Relaxed point defects in Pd9GaSn2 (I4mm)

Each is one defect in a periodic cell, named by the atoms that it adds and removes. Nearby atoms may have rearranged, and its site needn't be the most stable one. Unless it was free, the lattice is the bulk crystal's, which may come from another functional.

One interstitial Si atom (Ga9Pd81SiSn18), relaxed in r2SCAN with the lattice free:
109
Lattice="0 12.0358 -0.0403 6.0968 5.9791 11.6212 24.3872 -0.0776 23.2827" pbc="T T T"
Pd 2.024 8.058 1.951
Sn 2.024 6.004 3.824
Sn 2.024 10.031 3.772
Pd 4.005 11.947 3.784
Sn 2.024 13.989 3.812
Pd 3.91 4 3.866
Pd 6.097 7.987 5.841
Pd 4.062 10.012 5.835
Pd 6.081 12.02 5.788
Pd 4.028 14 5.778
Pd 4.021 6.012 5.856
Pd 4.24 3.968 7.785
Pd 8.121 4.165 7.807
Sn 6.113 5.989 7.768
Pd 8.121 7.99 7.758
Sn 6.078 9.984 7.763
Pd 8.121 11.808 7.79
Sn 6.016 14.001 7.816
Pd 8.121 1.967 9.572
Pd 6.06 7.999 9.647
Pd 6.146 11.946 9.683
Pd 10.096 11.946 9.683
Pd 10.08 3.998 9.828
Pd 8.121 6.049 9.847
Pd 6.161 16.034 9.787
Pd 8.121 9.925 9.874
Ga 11.848 11.883 11.481
Ga 12.027 4.121 11.552
Pd 10.203 6.077 11.583
Ga 8.121 7.958 11.624
Ga 12.109 7.992 11.585
Pd 10.226 9.889 11.593
Ga 8.121 12.004 11.555
Pd 6.277 13.93 11.566
Pd 9.965 13.93 11.566
Ga 8.121 15.931 11.567
Pd 12.272 1.754 13.283
Pd 8.121 10.001 13.323
Pd 10.258 3.935 13.384
Pd 8.121 5.828 13.353
Pd 12.191 6.038 13.463
Pd 10.039 7.953 13.522
Pd 10.106 11.952 13.453
Pd 12.145 9.887 13.563
Pd 14.218 4.146 13.862
Pd 14.218 11.713 14.181
Sn 12.043 7.921 15.449
Pd 10.238 14.028 15.407
Sn 12.134 15.998 15.435
Pd 14.218 2.022 15.514
Pd 14.218 6.319 15.509
Pd 14.218 9.429 15.512
Sn 11.989 11.966 15.505
Pd 14.218 11.919 17.245
Pd 14.218 3.998 17.364
Pd 16.257 5.964 17.45
Pd 12.203 9.931 17.373
Pd 16.232 9.931 17.373
Pd 18.277 3.956 17.497
Pd 18.318 11.991 17.477
Pd 16.241 13.967 17.462
Pd 14.218 7.925 17.806
Sn 20.314 0.126 19.441
Sn 20.314 7.904 19.402
Pd 18.098 9.947 19.406
Sn 16.225 11.968 19.389
Sn 16.261 15.964 19.384
Pd 18.366 1.982 19.459
Sn 20.314 3.956 19.508
Pd 18.286 5.984 19.467
Sn 16.322 7.944 19.478
Pd 20.314 10.043 20.92
Pd 18.292 11.987 21.336
Pd 22.336 11.987 21.336
Pd 16.278 13.978 21.268
Pd 22.273 3.958 21.422
Pd 20.314 6.147 21.449
Pd 18.356 15.994 21.381
Pd 18.238 7.998 21.552
Pd 22.391 7.998 21.552
Pd 20.314 14 21.673
Ga 22.684 5.826 23.142
Pd 24.329 0.02 23.245
Ga 22.423 1.935 23.246
Pd 20.314 8.847 23.2
Ga 22.505 10.1 23.173
Pd 20.314 11.654 23.189
Pd 24.306 3.832 23.254
Pd 20.314 4.316 23.434
Si 20.314 6.691 23.816
Pd 20.314 13.945 24.701
Pd 22.26 7.733 24.904
Pd 24.274 9.914 25.005
Pd 24.426 5.895 25.115
Pd 22.341 12.017 25.084
Pd 24.493 1.896 25.184
Pd 22.387 15.866 25.184
Pd 24.525 3.923 27.149
Pd 24.294 7.971 27.068
Sn 22.398 9.942 27.097
Pd 24.43 11.869 27.066
Sn 22.488 13.9 27.07
Sn 22.543 5.909 27.167
Pd 26.411 7.973 28.981
Pd 26.411 11.891 29.109
Pd 24.407 13.923 29.06
Pd 26.411 15.961 29.26
Pd 28.36 7.961 31.08
Pd 28.439 11.963 31.089
